Relaxed surfaces of PZn2GaN4 (P21)

Miller indices refer to the conventional cell with roughly a = 5.3 Å, b = 5.1 Å, c = 6.3 Å, beta = 90.2°. A slab's termination, or an adsorbate's site, needn't be the most stable one. Unless it was free, the lattice is the bulk crystal's, which may come from another functional.

A (10-1) slab (6 Ga, 24 N, 6 P and 12 Zn atoms), relaxed in r2SCAN:
48
Lattice="5.0852 0 0 0 8.2474 0 0 0 25.2868" pbc="T T F"
N 0.566 3.269 7.002
Zn 2.432 3.651 7.152
Zn 4.993 5.047 7.406
N 3.119 5.442 7.424
Ga 2.485 0.686 8.148
N 0.644 0.779 8.089
N 3.461 2.247 8.182
P 0.062 2.337 8.211
N 0.905 6.03 8.834
P 2.557 5.951 8.833
N 3.165 7.509 9.172
Ga 0.027 7.654 9.276
N 0.512 2.904 9.71
Zn 2.525 3.034 9.924
N 3.06 4.985 10.107
Zn 0.009 4.765 10.209
Zn 2.534 0.051 11.096
N 0.518 8.072 11.113
Zn 5.078 1.801 11.273
N 3.079 1.93 11.505
Ga 2.547 5.404 11.91
N 0.592 5.543 12.085
P 5.079 7.108 12.349
N 3.431 7.027 12.366
P 2.536 2.488 12.938
N 0.889 2.569 12.921
N 3.135 4.053 13.202
Ga 0.005 4.192 13.377
N 0.536 7.666 13.782
Zn 2.536 7.795 14.014
Zn 5.076 1.298 14.191
N 3.06 1.524 14.174
Zn 2.552 4.831 15.078
N 0.517 4.611 15.18
Zn 5.068 6.563 15.363
N 3.055 6.692 15.577
Ga 2.569 1.942 16.011
N 0.623 2.088 16.114
P 0.015 3.645 16.454
N 3.447 3.566 16.453
Ga 5.028 0.663 17.139
N 0.918 7.35 17.104
P 2.604 7.26 17.076
N 3.186 0.57 17.197
N 0.576 4.155 17.863
Zn 2.451 4.549 17.881
Zn 4.975 5.945 18.135
N 3.109 6.328 18.285

A (100) slab (4 Ga, 16 N, 4 P and 8 Zn atoms), relaxed in r2SCAN:
32
Lattice="5.0852 0 0 0 6.2896 0 0 0 22.7778" pbc="T T F"
N 3.096 3.362 7.036
N 3.153 6.119 7.028
Zn 4.976 3.18 7.229
Ga 4.961 6.24 7.294
P 2.595 4.726 7.717
N 0.918 4.764 7.688
Zn 2.549 1.619 7.76
N 0.545 1.52 8.096
N 3.057 4.76 9.362
Zn 5.084 4.663 9.62
N 3.45 1.513 9.725
P 5.083 1.574 9.696
N 0.559 2.923 10.394
Zn 2.554 3.15 10.442
Ga 2.569 6.272 10.418
N 0.61 0.202 10.476
Zn 0.011 3.14 12.336
N 3.153 6.088 12.302
Ga 0.026 0.017 12.36
N 3.102 3.367 12.383
P 2.54 4.715 13.082
N 0.907 4.777 13.053
Zn 2.542 1.627 13.158
N 0.514 1.53 13.416
N 3.087 4.77 14.682
Zn 0.007 4.671 15.018
N 3.46 1.525 15.09
P 0.053 1.563 15.061
Ga 2.418 0.05 15.484
Zn 2.433 3.109 15.548
N 0.554 2.927 15.742
N 0.61 0.171 15.75

A (101) slab (6 Ga, 24 N, 6 P and 12 Zn atoms), relaxed in r2SCAN:
48
Lattice="5.0852 0 0 0 8.2442 0 0 0 25.4487" pbc="T T F"
Zn 2.441 7.055 7.211
N 0.532 7.276 7.156
N 3.161 5.245 7.467
Ga 4.972 5.584 7.58
N 0.571 1.573 8.035
Zn 2.459 1.781 8.17
P 0.031 0.108 8.301
N 3.439 0.077 8.384
N 0.91 4.7 8.856
P 2.57 4.717 8.917
Zn 0.007 2.958 9.297
N 3.113 3.227 9.282
N 0.584 7.774 9.858
Ga 2.554 7.617 9.991
N 3.059 5.765 10.132
Zn 0.009 5.808 10.384
Zn 2.551 2.451 11.062
N 0.528 2.471 11.264
Ga 0.023 0.619 11.378
N 3.147 0.448 11.507
Zn 2.548 5.257 12.025
N 0.556 5.015 12.119
P 0.006 3.517 12.431
N 3.444 3.521 12.523
N 0.901 8.171 12.926
P 2.548 8.175 13.017
N 3.099 6.677 13.33
Zn 0.005 6.435 13.424
N 0.604 3 13.942
Ga 2.565 2.829 14.071
N 3.07 0.976 14.185
Zn 0.008 0.996 14.386
Zn 2.552 5.884 15.065
N 0.517 5.926 15.316
Ga 0.011 4.075 15.458
N 3.127 3.918 15.59
N 0.571 0.221 16.166
Zn 2.549 0.489 16.152
P 0.027 6.975 16.532
N 3.453 6.992 16.592
P 2.574 3.34 17.147
N 0.896 3.371 17.065
Zn 5.001 1.666 17.279
N 3.113 1.874 17.414
Ga 2.429 6.107 17.869
N 0.619 6.447 17.982
Zn 4.983 4.636 18.238
N 3.075 4.416 18.293

A (30-2) slab (14 Ga, 56 N, 14 P and 28 Zn atoms), relaxed in r2SCAN:
112
Lattice="5.0852 0 0 0 21.6778 0 0 0 26.2794" pbc="T T F"
N 0.579 2.909 7.115
Zn 4.996 4.729 7.14
N 3.133 5.138 7.116
Zn 2.439 3.344 7.203
N 0.916 5.986 8.345
P 2.593 5.967 8.379
N 3.466 2.121 8.457
P 0.064 2.216 8.469
N 3.152 7.513 8.481
Ga 2.49 0.586 8.725
N 0.648 0.662 8.651
N 0.569 16.486 8.669
Zn 2.434 16.894 8.741
Zn 4.999 18.312 8.735
N 3.123 18.699 8.68
Ga 4.964 7.451 8.752
N 0.516 3.049 9.84
N 3.043 5.162 9.827
Zn 2.528 3.23 10.02
Zn 5.078 4.941 9.97
Zn 2.539 8.666 10
N 3.463 15.7 10.016
P 0.064 15.798 10.03
N 0.908 19.54 9.955
P 2.561 19.464 9.969
N 3.168 21.057 10.006
Ga 0.03 21.22 10.076
N 0.534 8.433 10.241
N 3.082 10.557 10.208
N 0.644 14.239 10.192
Zn 4.968 10.299 10.298
Ga 2.486 14.159 10.252
N 0.512 16.628 11.4
N 3.062 18.749 11.402
Ga 2.561 5.952 11.501
P 2.557 11.335 11.5
N 0.902 11.444 11.499
N 3.164 12.939 11.521
Zn 0.013 18.556 11.547
Zn 5.082 2.264 11.584
Ga 0.025 13.132 11.624
Zn 2.526 16.8 11.577
Zn 2.537 0.516 11.745
N 0.599 6.123 11.66
N 3.436 7.636 11.657
P 5.071 7.698 11.661
N 0.52 0.293 11.803
N 3.082 2.44 11.784
N 0.541 8.535 12.942
N 3.063 10.663 12.938
N 0.892 3.348 13.046
N 3.138 4.859 13.038
P 2.541 3.27 13.079
Zn 2.548 8.685 13.119
Zn 0.002 10.467 13.055
Ga 2.55 19.503 13.096
Ga 0.007 5.025 13.183
Zn 2.544 14.062 13.225
Zn 0.006 15.843 13.16
N 0.595 19.669 13.242
N 3.435 21.181 13.233
P 5.083 21.259 13.201
N 0.52 13.865 13.341
N 3.084 15.993 13.338
N 0.539 0.411 14.495
Zn 5.079 2.334 14.534
N 3.063 2.557 14.476
P 2.529 16.83 14.619
N 0.894 16.893 14.623
N 3.142 18.405 14.62
Zn 2.539 0.587 14.695
Zn 2.555 5.972 14.733
Zn 5.068 7.728 14.702
Ga 2.567 11.396 14.656
N 0.622 11.589 14.758
N 3.445 13.085 14.78
P 0.014 13.193 14.78
Ga 0.018 18.576 14.779
N 0.519 5.779 14.877
N 3.055 7.901 14.879
Ga 5.028 10.37 16.027
Zn 2.425 14.229 15.981
N 3.077 16.096 16.039
N 3.186 10.29 16.088
N 0.539 13.971 16.072
Ga 2.572 3.308 16.203
P 2.606 8.731 16.249
N 0.625 3.472 16.273
N 3.45 4.989 16.324
P 0.018 5.065 16.311
N 0.92 8.829 16.264
Zn 5.082 15.863 16.279
Zn 2.535 19.587 16.309
Zn 5.071 21.298 16.259
N 3.059 21.479 16.439
N 0.501 19.366 16.452
Zn 2.456 6.217 17.545
Zn 4.976 7.634 17.538
Ga 2.421 17.077 17.527
N 3.19 2.188 17.629
Ga 5.033 2.265 17.555
N 0.581 5.83 17.6
N 3.112 8.042 17.61
P 2.606 0.635 17.811
N 0.923 0.73 17.822
N 0.61 17.015 17.798
N 3.458 18.542 17.935
P 0.051 18.562 17.9
Zn 2.454 19.8 19.139
Zn 4.982 21.185 19.076
N 0.591 19.39 19.163
N 3.121 21.619 19.164
